Relaxed surfaces of Lu2NiIn2Sn4 (Cmmm)

Miller indices refer to the conventional cell with roughly a = 4.4 Å, b = 22.1 Å, c = 4.4 Å. A slab's termination, or an adsorbate's site, needn't be the most stable one. Unless it was free, the lattice is the bulk crystal's, which may come from another functional.

A (010) slab with Sn4 beyond the crystal's formula (In2Lu2NiSn8), relaxed in r2SCAN:
13
Lattice="4.2444 0 0 0 4.3829 0 0 0 29.6233" pbc="T T F"
Sn 0 0 7.996
Sn 2.122 2.191 8.047
Sn 0 2.191 10.418
Lu 2.122 0 10.766
Sn 2.122 2.191 13.233
In 0 0 13.271
Ni 0 2.191 14.812
In 0 0 16.352
Sn 2.122 2.191 16.39
Lu 2.122 0 18.858
Sn 0 2.191 19.206
Sn 0 0 21.627
Sn 2.122 2.191 21.576

A (010) slab with In2Sn2 beyond the crystal's formula (In4Lu2NiSn6), relaxed in r2SCAN:
13
Lattice="4.2444 0 0 0 4.3829 0 0 0 29.6233" pbc="T T F"
In 0 0 7.831
Sn 2.122 2.191 7.961
Sn 0 2.191 10.319
Lu 2.122 0 10.756
Sn 2.122 2.191 13.217
In 0 0 13.265
Ni 0 2.191 14.812
In 0 0 16.358
Sn 2.122 2.191 16.406
Lu 2.122 0 18.868
Sn 0 2.191 19.305
Sn 2.122 2.191 21.663
In 0 0 21.792

A (010) slab with NiSn4 beyond the crystal's formula (In2Lu2Ni2Sn8), relaxed in r2SCAN:
14
Lattice="4.2444 0 0 0 4.3829 0 0 0 29.6672" pbc="T T F"
Sn 2.122 0 7.583
Sn 0 2.191 7.74
Ni 2.122 2.191 9.248
In 2.122 0 10.715
Sn 0 2.191 10.861
Lu 0 0 13.253
Sn 2.122 2.191 13.798
Sn 0 2.191 15.87
Lu 2.122 0 16.414
Sn 2.122 2.191 18.806
In 0 0 18.952
Ni 0 2.191 20.419
Sn 2.122 2.191 21.927
Sn 0 0 22.084

A (010) slab with In6Ni2Sn2 beyond the crystal's formula (In10Lu4Ni4Sn10), relaxed in r2SCAN:
28
Lattice="4.3829 0 0 0 8.4888 0 0 0 29.6672" pbc="T T F"
Sn 2.191 0.003 7.538
In 2.191 4.245 7.596
In 0 2.149 7.745
In 0 6.343 7.747
Ni 2.191 2.106 9.171
Ni 2.191 6.386 9.17
Sn 2.191 0.002 10.7
Sn 2.191 4.245 10.729
In 0 2.141 10.803
In 0 6.351 10.802
Lu 0 0.003 13.22
Lu 0 4.242 13.26
Sn 2.191 2.121 13.801
Sn 2.191 6.368 13.795
Sn 2.191 0.001 15.867
Sn 2.191 4.243 15.873
Lu 0 2.119 16.447
Lu 0 6.369 16.407
In 0 4.26 18.865
Sn 2.191 6.366 18.938
In 0 8.471 18.864
Sn 2.191 2.12 18.967
Ni 2.191 0.016 20.496
Ni 2.191 4.225 20.498
In 0 4.268 21.92
In 0 8.462 21.923
Sn 2.191 2.119 22.129
In 2.191 6.366 22.071

A (010) slab with In2Ni2Sn6 beyond the crystal's formula (In6Lu4Ni4Sn14), relaxed in r2SCAN:
28
Lattice="4.3829 0 0 0 8.4888 0 0 0 29.6672" pbc="T T F"
Sn 0 6.363 7.53
Sn 2.191 0.024 7.657
Sn 2.191 4.216 7.655
In 0 2.123 7.813
Ni 2.191 6.363 9.166
Ni 2.191 2.121 9.281
In 0 6.365 10.673
Sn 2.191 4.262 10.792
Sn 2.191 8.47 10.794
In 0 2.124 10.853
Lu 0 8.473 13.245
Lu 0 4.259 13.256
Sn 2.191 2.121 13.798
Sn 2.191 6.366 13.792
Sn 2.191 0.001 15.869
Sn 2.191 4.245 15.876
Lu 0 2.138 16.422
Lu 0 6.352 16.411
In 0 8.487 18.814
Sn 2.191 2.141 18.873
Sn 2.191 6.349 18.876
In 0 4.246 18.994
Ni 2.191 0.002 20.386
Ni 2.191 4.248 20.502
In 0 0 21.854
Sn 2.191 2.098 22.01
Sn 2.191 6.395 22.012
Sn 0 4.248 22.137
